Relaxed point defects in ZrO2 (I41/amd)

Each is one defect in a periodic cell, named by the atoms that it adds and removes. Nearby atoms may have rearranged, and its site needn't be the most stable one. Unless it was free, the lattice is the bulk crystal's, which may come from another functional.

One Zr vacancy (O36Zr17, charge -4), loosely relaxed in r2SCAN:
53
Lattice="-6.0205 -6.0205 -5.3477 -6.0205 6.0205 -5.3477 6.0205 -6.0205 -5.3477" pbc="T T T"
Zr -6.02 -4.079 -13.482
O -8.031 -3.966 -12.85
O -4.01 -3.97 -12.85
O -2.013 -8.035 -11.227
O -6.023 -3.955 -11.157
O -2.014 -4.005 -11.227
Zr 0 -8.083 -10.664
Zr -4.032 -4.033 -10.697
Zr -0.002 -3.963 -10.665
O -3.951 -6.023 -10.238
O -0.001 -6.023 -10.202
O -8.038 -2.015 -10.168
O -4.01 -2.015 -10.168
O -0.008 -9.964 -10.116
O 0.004 -2.082 -10.117
O -3.97 -8.033 -8.544
O 0.008 -7.99 -8.529
O -0.005 -4.053 -8.53
O -3.965 -4.012 -8.544
O -8.05 -0.002 -8.509
O -3.992 -0.002 -8.508
Zr -0.001 -1.943 -8.136
O 0.001 -0.001 -8.054
O -6.021 -6.018 -7.997
Zr 0 -6.022 -8.023
Zr -8.037 -2.018 -8.024
Zr -4.004 -2.018 -8.025
Zr -8.038 2.014 -8.024
Zr -4.005 2.014 -8.024
Zr -4.078 -6.021 -7.914
O -1.969 -6.027 -7.516
O 1.968 -6.013 -7.516
O -2.01 -2.054 -7.503
O 2.009 -2.057 -7.504
O -6.021 -2.033 -7.537
O -6.021 2.025 -7.538
O -3.941 -6.019 -5.933
O 3.941 -6.031 -5.932
O -4.008 -2.016 -5.88
O -4.009 2.013 -5.88
O 0 -6.022 -5.844
O 0 -2.069 -5.81
Zr -2.059 -6.022 -5.38
Zr 2.06 -6.022 -5.38
Zr -1.99 -1.991 -5.351
Zr 1.99 -1.991 -5.35
Zr -1.991 1.988 -5.348
O -2.07 -0.002 -4.89
O -2.014 -4.009 -4.82
O 2.018 -4.009 -4.82
O -2.054 -2.012 -3.197
O -2.055 2.008 -3.196
Zr -1.944 -0.004 -2.565

One Zr vacancy (O36Zr17, charge -3, atomic moments summing to 0.9 μB), loosely relaxed in r2SCAN:
53
Lattice="-6.0205 -6.0205 -5.3477 -6.0205 6.0205 -5.3477 6.0205 -6.0205 -5.3477" pbc="T T T"
Zr -6.019 -4.078 -13.446
O -8.031 -3.968 -12.849
O -4.011 -3.971 -12.848
O -2.009 -8.028 -11.225
O -6.023 -3.969 -11.168
O -2.015 -4.018 -11.227
Zr 0.004 -8.066 -10.68
Zr -4.029 -4.029 -10.698
Zr -0.007 -3.986 -10.685
O -3.967 -6.024 -10.228
O -0.007 -6.022 -10.189
O -8.028 -2.01 -10.171
O -4.025 -2.015 -10.168
O 0.021 -9.95 -10.102
O -0.03 -2.095 -10.099
O -3.973 -8.032 -8.546
O 0.002 -7.993 -8.529
O -3.965 -4.012 -8.548
O 0.009 -4.045 -8.535
O -8.049 -0.002 -8.517
O -3.992 -0.003 -8.515
Zr -0.004 -1.938 -8.09
O -0.002 0 -8.128
Zr -4.079 -6.02 -7.953
Zr 0.002 -6.019 -8.023
Zr -8.039 -2.021 -8.024
Zr -4.004 -2.021 -8.023
Zr -8.041 2.016 -8.025
Zr -4.002 2.016 -8.024
O -1.972 -6.036 -7.516
O 1.978 -6.015 -7.513
O -2.012 -2.057 -7.499
O 2.009 -2.054 -7.501
O -6.021 -2.033 -7.53
O -6.022 2.022 -7.531
O 3.931 -6.057 -5.945
O -3.925 -5.991 -5.947
O 0.001 -6.012 -5.857
O -4.009 -2 -5.878
O -4.014 2.006 -5.878
O 0.001 -2.056 -5.818
Zr -2.04 -6.017 -5.364
Zr 2.042 -6.027 -5.363
Zr -1.995 -1.995 -5.35
Zr 1.997 -1.999 -5.349
Zr -1.997 1.995 -5.35
O -2.053 -0.001 -4.881
O -2.003 -4.009 -4.821
O 2.011 -4.015 -4.822
O -2.053 -2.013 -3.2
O -2.053 2.007 -3.199
Zr -1.938 -0.006 -2.606
O 0.002 -0.001 -2.57

O in place of one Zr atom (O37Zr17, charge -2), loosely relaxed in r2SCAN:
54
Lattice="-6.0205 -6.0205 -5.3477 -6.0205 6.0205 -5.3477 6.0205 -6.0205 -5.3477" pbc="T T T"
O -5.892 -6.039 -13.433
Zr -6.018 -4.126 -13.291
O -3.99 -3.97 -12.825
O -2.026 -7.976 -11.244
O -2.002 -4.083 -11.215
O -6.019 -3.941 -11.157
Zr -3.985 -4.037 -10.683
Zr -4.049 0.024 -10.667
Zr -0.011 -3.977 -10.647
O 0.006 -6.085 -10.213
O -4 -6.022 -10.225
O -8.062 -1.998 -10.196
O -3.915 -1.987 -10.175
O -0.498 -10.098 -10.067
O -0.141 -2.117 -10.087
O 0.129 -8.13 -8.648
O -3.937 -8.032 -8.538
O 0.108 -4.139 -8.502
O -3.957 -4.017 -8.546
O -8.053 -0.011 -8.537
O -3.996 -0.004 -8.503
Zr 0.001 -1.982 -8.109
Zr 0.075 -6.112 -8.027
Zr -8.067 -2.01 -8.041
Zr -3.998 -2.033 -8.022
Zr -8.024 1.992 -8.025
Zr -4.026 2.035 -8.006
Zr -4.053 -6.027 -7.933
O -1.898 -6.148 -7.549
O -2.012 -2.057 -7.503
O 2.005 -2.112 -7.502
O -6.031 -2.045 -7.542
O -6.024 2.017 -7.507
O -2.023 2.015 -7.47
O 2.094 -6.152 -7.409
O -3.917 -5.886 -5.956
O 4.016 -5.468 -5.995
O -4.042 -2.119 -5.873
O -4.03 2.032 -5.853
O 0.042 -6.032 -5.848
O -0.012 -2.047 -5.824
Zr -2.06 -6.019 -5.399
Zr -6.057 -2 -5.381
Zr -1.995 -2.047 -5.364
Zr -2.03 2.023 -5.353
Zr 1.974 -1.989 -5.347
O 5.26 -5.435 -5.236
O -2.08 -0.012 -4.894
O -1.953 -4.028 -4.829
O 1.924 -4.005 -4.792
O -2.043 -2.036 -3.22
O -2.036 2.015 -3.241
Zr -1.909 -0.007 -2.763
O -0.001 -0.086 -2.572

O in place of one Zr atom (O37Zr17, charge -4), loosely relaxed in r2SCAN:
54
Lattice="-6.0205 -6.0205 -5.3477 -6.0205 6.0205 -5.3477 6.0205 -6.0205 -5.3477" pbc="T T T"
Zr -6.017 -4.102 -13.516
O -5.756 -6.019 -13.318
O -3.99 -3.905 -12.861
O -2 -8.006 -11.232
O -6.022 -3.95 -11.182
O -2 -4.022 -11.229
Zr 0.018 -8.071 -10.67
Zr -4.029 -8.01 -10.723
Zr -8.002 -4.005 -10.73
Zr -4.03 -4.029 -10.724
Zr 0.017 -3.968 -10.669
O -3.96 -6.019 -10.257
O 0.037 -6.019 -10.188
O -8.032 -2.008 -10.189
O -4.032 -2.017 -10.19
O 0.029 -9.956 -10.141
O 0.062 -2.083 -10.143
O -1.98 -0.019 -9.865
O -3.941 -8.03 -8.561
O -3.931 -4.011 -8.561
O 0.066 -7.991 -8.525
O 0.039 -4.049 -8.524
O -8.026 0.001 -8.516
O -4.226 0.001 -8.463
Zr 0.005 -1.912 -8.175
O -5.994 -6.021 -8.013
Zr 0.063 -6.02 -8.002
Zr -8.033 -2.018 -8.03
Zr -4.016 -2.004 -8.045
Zr -8.032 2.02 -8.03
Zr -4.017 2.006 -8.044
Zr -4.033 -6.02 -7.942
O -1.92 -6.037 -7.537
O 2.057 -6.012 -7.478
O -6.022 -2.102 -7.533
O 2.029 -2.121 -7.514
O -2.002 -1.996 -7.53
O -2.003 2.002 -7.531
O -6.023 2.099 -7.532
O -3.905 -6 -5.964
O 4.119 -6.036 -5.97
O -3.995 -2.001 -5.898
O -3.995 1.996 -5.899
O 0.037 -6.014 -5.834
O 0 -2.066 -5.836
Zr -2.026 -6.02 -5.396
Zr 2.114 -6.02 -5.35
Zr -1.979 -2.014 -5.383
O -2.04 0.001 -4.874
O -2.002 -4.01 -4.84
O 2.005 -4.003 -4.843
O -2.034 -2.011 -3.234
O -2.03 2.012 -3.234
Zr -1.901 -0.001 -2.709

O in place of one Zr atom (O37Zr17, charge -6), loosely relaxed in r2SCAN:
54
Lattice="-6.0205 -6.0205 -5.3477 -6.0205 6.0205 -5.3477 6.0205 -6.0205 -5.3477" pbc="T T T"
Zr -6.058 -4.402 -13.544
O -8.069 -3.897 -12.862
O -3.955 -3.693 -12.891
O -5.001 -6.002 -12.796
O -1.987 -8.034 -11.244
O -6.053 -3.987 -11.203
O -1.989 -4.017 -11.245
Zr -4.052 -7.978 -10.815
Zr -4.059 -4.078 -10.829
Zr 0.017 -8.13 -10.636
Zr 0.012 -3.914 -10.626
O -3.829 -6.025 -10.203
O 0.089 -6.027 -10.229
O -8.054 -1.998 -10.202
O -3.981 -2.029 -10.24
O 0.259 -9.998 -10.144
O 0.245 -2.044 -10.138
O -1.071 0.007 -8.741
O -0.138 -8.036 -8.561
O -8.01 -4.021 -8.616
O -4.018 -4.013 -8.613
O -0.125 -4.022 -8.558
O -4.099 -0.004 -8.583
O -8.04 0.003 -8.53
Zr -0.034 -1.592 -8.19
Zr -0.016 -6.03 -8.109
Zr -4.012 -2.031 -8.084
Zr -4.019 2.024 -8.081
Zr -4.067 -6.022 -7.982
Zr -8.044 -2.031 -8.047
Zr -8.043 2.041 -8.049
O 1.957 -6.052 -7.601
O -6.019 -2.085 -7.566
O -6.021 2.081 -7.565
O -1.974 -6.032 -7.548
O 2.061 -2.307 -7.541
O -2.04 -2.128 -7.516
O 3.931 -5.987 -6.051
O -3.926 -6.008 -5.982
O 0.009 -6.013 -5.892
O -4.017 -1.973 -5.926
O -0.026 -2.011 -5.86
O -4.024 1.978 -5.92
Zr -2.054 -6.018 -5.426
Zr 2.066 -6.025 -5.441
Zr -2.009 -2.005 -5.413
Zr -2.014 2.011 -5.413
O -2.091 0.004 -4.968
O -2.024 -4.016 -4.858
O 2.02 -3.996 -4.888
O -1.979 -1.995 -3.27
O 2.007 -2.014 -3.26
Zr -1.944 0.004 -2.669
O 0.005 -0.013 -2.697

O in place of one Zr atom (O37Zr17, charge -1, atomic moments summing to 0.9 μB), loosely relaxed in r2SCAN:
54
Lattice="-6.0205 -6.0205 -5.3477 -6.0205 6.0205 -5.3477 6.0205 -6.0205 -5.3477" pbc="T T T"
O -5.978 -6.004 -13.477
Zr -5.997 -4.09 -13.232
O -8.033 -3.974 -12.827
O -3.983 -3.974 -12.815
O -2.009 -8.016 -11.235
O -1.987 -4.083 -11.211
O -6.009 -3.95 -11.149
Zr -3.959 -4.044 -10.668
Zr -0.002 -3.928 -10.651
Zr -4.131 0.001 -10.652
O -0.417 -10.216 -10.168
O -3.987 -6.03 -10.225
O 0.03 -6.041 -10.21
O -8.065 -2.006 -10.192
O -3.901 -1.993 -10.174
O -0.131 -2.079 -10.082
O 0.091 -8.138 -8.686
O -3.987 -8.038 -8.543
O 0.097 -4.127 -8.495
O -3.981 -4.023 -8.543
O -8.074 -0.011 -8.539
O -4.023 -0.005 -8.499
Zr 0.004 -1.966 -8.096
Zr 0.047 -6.086 -8.024
Zr -8.065 -2.011 -8.041
Zr -3.995 -2.038 -8.023
Zr -8.012 1.983 -8.023
Zr -4.021 2.03 -8.009
Zr -4.083 -6.036 -7.946
O -1.914 -6.135 -7.552
O -6.03 -2.007 -7.551
O -2.008 -2.059 -7.503
O 2.004 -2.058 -7.501
O -6.02 2.03 -7.507
O 2.106 -6.119 -7.367
O -3.962 -5.9 -5.96
O 4.163 -5.551 -5.892
O -4.041 -2.124 -5.874
O -4.024 2.033 -5.859
O 0.004 -6.062 -5.842
O -0.003 -2.054 -5.819
Zr -2.109 -6.03 -5.395
Zr -1.99 -2.074 -5.376
Zr -6.04 -1.905 -5.401
Zr -2.038 2.031 -5.353
Zr 1.983 -1.997 -5.347
O 5.338 -5.467 -5.229
O -2.069 -0.02 -4.901
O -1.948 -4.046 -4.835
O 1.995 -4.028 -4.813
O -2.059 -2.046 -3.231
O -2.064 2.006 -3.233
Zr -1.939 -0.027 -2.819
O -0.037 -0.047 -2.542

O in place of one Zr atom (O37Zr17, charge -3, atomic moments summing to 0.8 μB), loosely relaxed in r2SCAN:
54
Lattice="-6.0205 -6.0205 -5.3477 -6.0205 6.0205 -5.3477 6.0205 -6.0205 -5.3477" pbc="T T T"
Zr -5.982 -4.094 -13.486
O -5.834 -6.031 -13.332
O -8.017 -4.022 -12.892
O -3.976 -3.936 -12.854
O -1.995 -8.028 -11.228
O -1.997 -4.067 -11.235
O -5.997 -3.909 -11.178
Zr -7.984 -3.98 -10.762
Zr 0.016 -8.079 -10.663
Zr -4.012 -8.007 -10.712
Zr -4.007 -4.038 -10.711
Zr 0.011 -3.978 -10.665
Zr -4.034 0.006 -10.664
O -3.99 -6.024 -10.243
O 0.003 -6.026 -10.179
O -8.008 -2.001 -10.198
O -3.905 -1.997 -10.181
O 0.027 -9.968 -10.116
O -0.128 -2.092 -10.112
O -1.732 0.003 -10.008
O -3.955 -8.026 -8.551
O -4 -4.016 -8.552
O 0.082 -7.989 -8.524
O 0.183 -4.062 -8.528
O -8.028 -0.007 -8.533
O -4.177 -0.002 -8.475
Zr 0.026 -1.945 -8.132
Zr 0.055 -6.026 -8.018
Zr -8.02 -2.015 -8.031
Zr -4.017 -2.019 -8.026
Zr -8.023 1.998 -8.031
Zr -4.02 2.022 -8.022
Zr -4.083 -6.026 -7.933
O -1.937 -5.999 -7.538
O -6.019 -2.096 -7.53
O 2.047 -2.08 -7.508
O -1.997 -2.041 -7.54
O -6.021 2.088 -7.527
O 2.084 -6.101 -7.433
O -3.939 -6.05 -5.953
O 4.029 -5.656 -5.928
O -3.992 -2.004 -5.896
O -3.995 2.046 -5.889
O 0.038 -6.006 -5.836
O 0.017 -2.11 -5.833
Zr -2.063 -6.025 -5.406
Zr -1.966 -2.05 -5.409
O -2.014 -4.029 -4.851
O -2.01 -0.004 -4.925
O 2.035 -4.016 -4.813
O -2.044 -2.026 -3.261
O -2.051 2.01 -3.266
Zr -1.941 -0.007 -2.837
O -0.038 -0.057 -2.568

O in place of one Zr atom (O37Zr17, charge -5, atomic moments summing to 0.9 μB), loosely relaxed in r2SCAN:
54
Lattice="-6.0205 -6.0205 -5.3477 -6.0205 6.0205 -5.3477 6.0205 -6.0205 -5.3477" pbc="T T T"
O -4.985 -6.02 -13.508
Zr -6.018 -4.217 -13.545
O -8.058 -3.758 -12.869
O -3.977 -3.753 -12.87
O -1.999 -7.998 -11.253
O -2 -4.037 -11.253
O -6.018 -4.076 -11.236
Zr -8.007 -4.026 -10.763
Zr -4.03 -4.027 -10.765
Zr 0.004 -8.097 -10.671
Zr 0.003 -3.941 -10.671
O -3.908 -6.02 -10.287
O 0.007 -9.99 -10.172
O 0.008 -6.02 -10.226
O -8.029 -2.009 -10.208
O -4.009 -2.01 -10.208
O 0.011 -2.049 -10.172
O 0.001 -8.022 -8.559
O -8.011 -4.017 -8.609
O -4.021 -4.017 -8.609
O -0.004 -4.018 -8.559
O -8.03 0.001 -8.541
O -4.007 0.001 -8.541
Zr 0.003 -1.802 -8.198
O -1.026 0.001 -8.182
Zr 0.002 -6.02 -8.089
Zr -8.038 -2.03 -8.057
Zr -3.997 -2.03 -8.058
Zr -8.038 2.031 -8.057
Zr -3.997 2.031 -8.058
O -6.018 -6.019 -8.025
Zr -4.074 -6.02 -7.985
O -1.965 -6.022 -7.57
O 1.968 -6.017 -7.572
O -6.017 -2.068 -7.561
O -6.018 2.065 -7.562
O -2.038 -2.263 -7.521
O 2.044 -2.269 -7.521
O -3.929 -6.016 -5.998
O 3.935 -6.025 -5.998
O 0.003 -6.02 -5.892
O -4.014 -1.981 -5.906
O 0.003 -1.941 -5.889
O -4.015 1.985 -5.906
Zr -2.058 -6.02 -5.428
Zr 2.064 -6.02 -5.428
Zr -1.985 -1.993 -5.416
Zr 1.992 -1.993 -5.418
O -2.006 -4.009 -4.86
O 2.014 -4.009 -4.86
O -2.108 0.001 -4.939
O -1.991 -2.003 -3.261
O 1.997 -2.003 -3.261
Zr -1.942 0 -2.637

O in place of one Zr atom (O37Zr17, charge +1, atomic moments summing to 0.9 μB), loosely relaxed in r2SCAN:
54
Lattice="-6.0205 -6.0205 -5.3477 -6.0205 6.0205 -5.3477 6.0205 -6.0205 -5.3477" pbc="T T T"
O -6.043 -5.524 -15.402
O -6.042 -5.86 -14.053
Zr -6.016 -3.811 -13.166
O -4.029 -7.962 -12.881
O -4.028 -4.079 -12.843
O -1.987 -8.154 -11.218
O -2.001 -3.984 -11.229
O -6.016 -3.916 -11.14
Zr -3.957 -4.042 -10.666
Zr -7.96 -0.029 -10.623
Zr -4.071 -0.029 -10.624
O -3.996 -6.05 -10.236
O 0 -5.992 -10.196
O -8.013 -2.032 -10.159
O -4.019 -2.031 -10.16
O 0.017 -10.201 -10.1
O 0.007 -2.07 -10.09
O -3.927 -8.064 -8.579
O 0.008 -8.028 -8.631
O -3.95 -4.036 -8.553
O 0.005 -4.064 -8.484
O -8.043 -0.016 -8.514
O -3.985 -0.016 -8.513
Zr -4.094 -6.065 -8.079
Zr 0.003 -2.091 -8.11
Zr 0.005 -6.014 -7.98
Zr -8.048 -2.051 -8.029
Zr -3.988 -2.05 -8.029
Zr -8.019 2.007 -8.03
Zr -4.016 2.007 -8.03
O -2.005 -6.052 -7.452
O -6.018 -1.921 -7.535
O -1.986 -1.95 -7.532
O -6.017 2.021 -7.522
O -1.986 1.956 -7.494
O 2.015 -6.052 -7.449
O -3.868 -5.974 -6.012
O 3.883 -5.954 -6.008
O 0.005 -6.1 -5.86
O -4.028 -2.128 -5.87
O 0.003 -2.023 -5.872
O -4.014 2.03 -5.88
Zr -1.983 -2.045 -5.371
Zr 1.989 -2.046 -5.371
Zr -6.018 -1.836 -5.441
Zr -6.017 2.104 -5.374
Zr -2.056 1.98 -5.319
O -2.013 -0.028 -4.889
O -1.906 -4.04 -4.826
O 1.909 -4.04 -4.825
O -2.09 -2.043 -3.231
O -2.068 1.985 -3.206
Zr -1.92 -0.044 -2.731
O 0.003 -0.051 -2.443

Zr in place of one O atom (O35Zr19, charge +2), loosely relaxed in r2SCAN:
54
Lattice="-6.0205 -6.0205 -5.3477 -6.0205 6.0205 -5.3477 6.0205 -6.0205 -5.3477" pbc="T T T"
Zr -5.967 -4.007 -13.402
O -3.954 -7.87 -12.797
O -4.016 -4.141 -12.846
O -6.046 -3.876 -11.256
O -1.982 -8.143 -11.173
O -2 -3.953 -11.193
Zr -0.003 -7.987 -10.671
Zr -4.011 -3.966 -10.691
Zr -0.014 -3.915 -10.661
Zr -8.01 -0.013 -10.681
Zr -3.95 -8.008 -10.647
O 0.297 -9.999 -10.183
O -3.943 -5.986 -10.197
O 0.008 -5.951 -10.216
O -7.999 -2.022 -10.158
O -3.721 -1.932 -10.106
O -0.278 -1.79 -9.976
Zr -1.922 -0.395 -8.939
O -0.175 -8.026 -8.552
O -4.161 -4.006 -8.566
O 0.119 -4.003 -8.568
O -3.89 -8.034 -8.521
O -7.961 -0.002 -8.541
O -4.141 -0.02 -8.498
Zr -3.959 -6.014 -8.068
Zr -0.03 -6.018 -8.065
Zr -8.01 -2.003 -8.023
Zr -8.029 1.98 -8.007
Zr -4.083 2.013 -8.011
Zr -4.096 -2.076 -7.94
Zr 0.119 -2.106 -7.855
O -1.988 1.473 -7.702
O -6.005 -6.009 -7.568
O 1.996 -6.034 -7.519
O -1.993 -5.816 -7.542
O -6.056 -1.999 -7.457
O -1.997 -2.045 -7.509
O -6.03 2.036 -7.471
O -3.934 -6.21 -5.926
O -0.041 -6.16 -5.921
O -3.984 2.177 -5.892
O 4.033 -5.886 -5.763
O 0.021 -2.015 -5.773
O -3.994 -1.948 -5.84
Zr -5.878 -5.895 -5.476
Zr 1.913 -5.97 -5.422
Zr -2.004 -2.02 -5.28
Zr -1.998 1.996 -5.307
O -2.017 -4.022 -4.817
O 1.93 -4.016 -4.819
O -1.99 0 -4.79
O -2.037 -2.014 -3.158
O -2.043 2.001 -3.205
Zr -2.004 0.001 -2.66

Zr in place of one O atom (O35Zr19, charge +4), loosely relaxed in r2SCAN:
54
Lattice="-6.0205 -6.0205 -5.3477 -6.0205 6.0205 -5.3477 6.0205 -6.0205 -5.3477" pbc="T T T"
Zr -5.915 -3.86 -13.167
O -3.988 -7.887 -12.799
O -3.986 -4.15 -12.796
O -1.972 -8.229 -11.199
O -1.968 -3.825 -11.198
O -6.027 -3.896 -11.112
Zr -3.956 -8.052 -10.659
Zr -0.023 -8.019 -10.703
Zr -0.02 -4.052 -10.711
Zr -3.955 -3.985 -10.656
Zr -7.992 -0.001 -10.688
O 0.003 -6.031 -10.291
O -3.906 -6.019 -10.223
O -8.038 -2.003 -10.175
O -4.002 -1.965 -10.136
O -0.221 -10.492 -9.787
O -0.227 -1.529 -9.779
Zr -1.721 0 -8.894
O 0.013 -8.025 -8.613
O 0.026 -4.018 -8.623
O -7.996 0.001 -8.551
O -3.91 -8.041 -8.533
O -3.93 -3.997 -8.53
O -3.867 0.003 -8.492
Zr -3.882 -6.02 -8.127
Zr 0.006 -6.023 -8.062
Zr -4.102 -2.056 -7.996
Zr -8.029 -1.987 -8.045
Zr -8.029 1.987 -8.044
Zr -4.103 2.061 -7.996
Zr 0.105 -2.162 -7.83
O -5.993 -6.017 -7.697
O -1.943 -5.989 -7.573
O -1.99 -1.689 -7.567
O -1.99 1.69 -7.569
O 1.999 -6.009 -7.521
O -6.038 -1.913 -7.493
O -6.038 1.916 -7.499
O -3.918 -6.047 -5.982
O -0.022 -6.052 -5.939
O -4.045 -2.247 -5.868
O -4.045 2.237 -5.87
O 4.022 -6.016 -5.803
O -0.007 -2.127 -5.77
Zr -5.863 -6.017 -5.687
Zr 1.925 -6.021 -5.419
Zr -2.039 -2.015 -5.295
Zr -2.04 2.015 -5.294
O 2 -4.053 -4.791
O -2.012 -4.021 -4.83
O -2.143 -0.001 -4.828
O -2.04 -2.013 -3.197
O -2.036 2.012 -3.197
Zr -2.044 0 -2.72

Zr in place of one O atom (O35Zr19, charge +6), loosely relaxed in r2SCAN:
54
Lattice="-6.0205 -6.0205 -5.3477 -6.0205 6.0205 -5.3477 6.0205 -6.0205 -5.3477" pbc="T T T"
Zr -5.897 -3.665 -13.135
O -4.012 -7.927 -12.806
O -4.012 -4.118 -12.805
O -1.962 -8.246 -11.223
O -1.959 -3.797 -11.223
O -6.029 -3.853 -11.118
Zr -3.942 -8.052 -10.663
Zr -3.941 -3.989 -10.662
Zr -8.011 -0.001 -10.687
O -0.035 -6.026 -10.352
O -3.951 -6.021 -10.228
O -8.066 -2.002 -10.187
O -4.054 -1.969 -10.15
O -0.198 -10.653 -9.556
O -0.194 -1.369 -9.543
Zr -1.789 0.004 -8.838
O 0.082 -7.966 -8.69
O 0.08 -4.075 -8.695
O -8.028 -0.001 -8.56
O -3.8 -0.001 -8.575
O -3.888 -8.041 -8.536
O -3.889 -4.001 -8.535
Zr -3.907 -6.022 -8.133
Zr -0.015 -6.021 -8.078
Zr -8.048 -1.988 -8.065
Zr -8.048 1.986 -8.065
Zr -4.103 -2.092 -8.021
Zr -4.1 2.09 -8.024
Zr 0.122 -2.357 -7.786
O -1.959 -6.018 -7.605
O -6.03 -1.888 -7.554
O -1.923 -1.625 -7.55
O -6.028 1.882 -7.557
O 2.01 -6.019 -7.505
O -1.92 1.625 -7.546
O -3.926 -6.023 -5.98
O -0.058 -6.025 -5.98
O -4.035 -2.228 -5.911
O -4.036 2.226 -5.913
O -0.009 -2.166 -5.771
Zr -5.826 -6.015 -5.62
O 4.002 -6.022 -5.615
Zr 1.86 -6.02 -5.451
Zr -6.034 -1.929 -5.45
Zr -6.033 1.914 -5.454
Zr -2.042 -2.02 -5.275
Zr -2.042 2.017 -5.274
O 1.96 -4.052 -4.804
O -2.042 -4.021 -4.839
O -2.124 -0.001 -4.808
O -2.03 -2.014 -3.194
O -2.03 2.012 -3.193
Zr -2.042 -0.001 -2.73
O 0 -0.002 -2.265

Zr in place of one O atom (O35Zr19, charge -2), loosely relaxed in r2SCAN:
54
Lattice="-6.0205 -6.0205 -5.3477 -6.0205 6.0205 -5.3477 6.0205 -6.0205 -5.3477" pbc="T T T"
Zr -5.896 -4.179 -13.435
O -3.932 -8.012 -12.794
O -3.925 -4.055 -12.799
O -6.018 -4.08 -11.226
O -1.986 -8.053 -11.14
O -1.977 -3.969 -11.141
Zr -4.005 -8.025 -10.693
Zr -7.992 -4.022 -10.697
Zr -4 -4.008 -10.694
Zr -11.888 -0.015 -10.662
Zr -8.042 0.003 -10.662
Zr 0.018 -8.059 -10.625
Zr 0.029 -3.999 -10.629
O 0.156 -10.032 -10.209
O -3.979 -6.017 -10.216
O 0.062 -6.024 -10.181
O -8.024 -2.027 -10.176
O -4.081 -2.02 -10.189
O 0.235 -2.024 -10.218
Zr -2.077 -0.007 -8.697
O -4.027 -4.018 -8.552
O 0.019 -8.045 -8.527
O -0.018 -4.002 -8.533
O -7.887 -0.001 -8.501
O -4.432 -0.002 -8.502
Zr -3.999 -6.017 -8.062
Zr 0.113 -1.855 -8.084
Zr -0.014 -6.026 -8.04
Zr -8.009 -2.009 -7.998
Zr -4.106 -2.024 -8.008
Zr -7.998 2.01 -7.995
Zr -4.098 2.022 -8.015
O -1.99 -6.052 -7.586
O -2.022 -1.906 -7.615
O -2.014 1.898 -7.624
O 2.029 -6.013 -7.482
O -6.067 -2.129 -7.433
O -6.057 2.12 -7.435
O -3.896 -5.942 -6.008
O -0.074 -6.017 -5.912
O -3.975 -1.97 -5.87
O -0.004 -1.928 -5.878
O -3.967 1.945 -5.878
O 4.032 -6.026 -5.625
Zr 1.925 -6.016 -5.349
Zr -1.975 -1.999 -5.346
O -1.977 -3.993 -4.819
O 1.93 -3.993 -4.845
O -2.006 -0.002 -4.792
O -2.014 -1.988 -3.196
O 1.987 -1.997 -3.196
O -2.007 1.991 -3.204
Zr -1.984 0 -2.626
O -0.005 0 -2.208

Zr in place of one O atom (O35Zr19, charge -4), loosely relaxed in r2SCAN:
54
Lattice="-6.0205 -6.0205 -5.3477 -6.0205 6.0205 -5.3477 6.0205 -6.0205 -5.3477" pbc="T T T"
Zr -5.881 -4.176 -13.41
O -8.006 -3.916 -13.099
O -3.9 -7.968 -12.803
O -3.9 -4.081 -12.805
O -5.972 -3.975 -11.222
O -1.982 -8.096 -11.141
O -1.98 -3.942 -11.14
Zr -3.981 -8.039 -10.686
Zr -3.981 -3.996 -10.686
Zr -8.058 0 -10.657
Zr -4.119 0.002 -10.668
Zr 0.008 -8.066 -10.638
Zr 0.01 -3.985 -10.64
Zr -11.929 -0.007 -10.61
O 0.117 -10.042 -10.19
O -3.984 -6.019 -10.216
O 0.035 -6.023 -10.207
O -8.016 -2.048 -10.219
O -4.073 -2.012 -10.182
O 0.139 -2.008 -10.191
O -4.463 0.004 -8.551
O 0.081 -8.019 -8.54
O -4.065 -4.027 -8.546
O 0.078 -4.027 -8.543
O -7.889 0 -8.544
Zr -2.084 -0.006 -8.463
Zr -8.001 -2.058 -8.098
Zr 0.141 -1.857 -8.06
Zr -8.002 2.058 -8.1
Zr -4.022 -6.016 -8.049
Zr -0.014 -6.023 -8.042
Zr -4.083 -1.999 -7.98
Zr -4.085 2.005 -7.986
O -1.98 -2.115 -7.75
O -2 -6.018 -7.612
O -6.029 -6.005 -7.487
O -6.079 -2.104 -7.455
O -6.079 2.105 -7.458
O 2.014 -6.013 -7.441
O -3.925 -6.025 -5.997
O -0.079 -6.029 -5.923
O 0.051 -2.045 -5.873
O -4.011 2.055 -5.855
O -4.013 -2.068 -5.848
O 3.981 -6.021 -5.514
Zr -1.96 -1.782 -5.521
Zr -1.958 1.788 -5.512
O -1.993 -3.976 -4.87
O 1.947 -4.005 -4.835
O -1.815 0 -4.583
O -2.062 -1.962 -3.161
O 1.95 -1.987 -3.197
O -2.06 1.965 -3.17
Zr -1.99 0 -2.546
